Trigonal CsRbMgFeH6 from first principles

CsRbMgFeH6 was modelled from Rb2MgFeH6 (P-3m1; itself a constructed crystal) by replacing 50% of the Rb by Cs in an ordered pattern.

How was it computed?
The geometry is from HSE06 (our DFT code, 420 eV cutoff) under symmetry constraints. Values from r2SCAN (our DFT code) and the machine-learned potential PET-OMat-S follow a separate relaxation.

Computing times, on virtual CPUs of a shared AMD EPYC server
Method | k-points | One run
HSE06 (our DFT code) | 5×5×5 | 68 s on 2 CPUs
r2SCAN (our DFT code) | 5×5×5 | 30 s on 1 CPU
r2SCAN+rVV10 (our DFT code) | 5×5×5 | 15 s on 1 CPU
DD-RSH-CAM (our DFT code) | 3×3×3 | 52 s on 1 CPU
HSE06+BSE (VASP) | 5×5×5 | not given
PET-OMat-S | n/a | under 1 s on 1 CPU
PBEsol+DMFT (w2dynamics) | 8×6×6 | not given
One run is the wall time to compute the 10-atom cell from scratch, at fixed geometry with those k-points, plus any analysis of its bands, orbitals and charges, which differs between methods. One run of DD-RSH-CAM (our DFT code) leaves out the run for its permittivity. The time of a method with +BSE in its name includes its semilocal bands and screening, but not the run whose gap it borrows. DMFT's k-points and times are for primitive cells, which can have fewer atoms, and one run covers its bands and all the iterations of its loop.

The properties listed below are for a state with no moment on Fe.

What does the calculation predict?
Band gap (eV): HSE06 gives 3.65, r2SCAN gives 2.00
Formation energy (eV/atom): HSE06 gives −0.254, r2SCAN gives −0.293, PET-OMat-S gives −0.251
Volume per atom (Å³): HSE06 gives 15.81, r2SCAN gives 15.73, PET-OMat-S gives 16.31
Bulk modulus (GPa): HSE06 gives 23, r2SCAN gives 23, PET-OMat-S gives 21
Shear modulus (GPa): HSE06 gives 14, r2SCAN gives 14, PET-OMat-S gives 11

The hybrid DD-RSH-CAM in our DFT code disagrees on the band gap, giving 6.81 eV. LDA in the program GPAW disagrees on the volume per atom, giving 14.48 Å³. Dynamical mean-field theory (PBEsol+DMFT in w2dynamics; U = 6.6 eV and J = 0.82 eV on Fe d) describes the paramagnet at 600 K. Such results depend on U and J, and a gap is typically 0.6 eV off. The paramagnet is an insulator, whose states are 94% Fe d just below the gap and 40% just above. It has a gap of about 1.6 eV and no large unscreened d moment. Excitons were added by the Bethe-Salpeter equation (HSE06+BSE, in VASP), on r2SCAN bands moved rigidly to the gap of HSE06. In tests, such excitons' binding energies lay 10 to 90% above those of published calculations. The ions are held still. In a polar crystal their screening weakens the real binding, at times severalfold if it is well under 1 eV. HSE06's gap is often 1 to 3 eV too narrow in a wide-gap crystal, and about 1 eV in a thin film, which puts the excitons too low by as much, and an index up to 15% too high. In HSE06+BSE, the lowest direct exciton's binding energy is 2.50 eV and the lowest bright exciton's energy is 2.92 eV. The binding energy counts from the smallest direct gap, and that exciton is dark or weak.

What is known of its stability?
At 0 K, PBEsol in our DFT code finds no imaginary vibration at the zone centre.

Where are the atoms?
The crystal is trigonal (P3m1). Its primitive cell in POSCAR format:
CsRbMgFeH6
1.0
6.1727 0 0
-3.0863 5.3457 0
0 0 4.7907
H Mg Fe Cs Rb
6 1 1 1 1
Direct
0.2539 0.127 0.7033
0.7471 0.8736 0.3087
0.873 0.127 0.7033
0.1264 0.8736 0.3087
0.873 0.7461 0.7033
0.1264 0.2529 0.3087
0 0 0.0057
0 0 0.5067
0.6667 0.3333 0.258
0.3333 0.6667 0.6937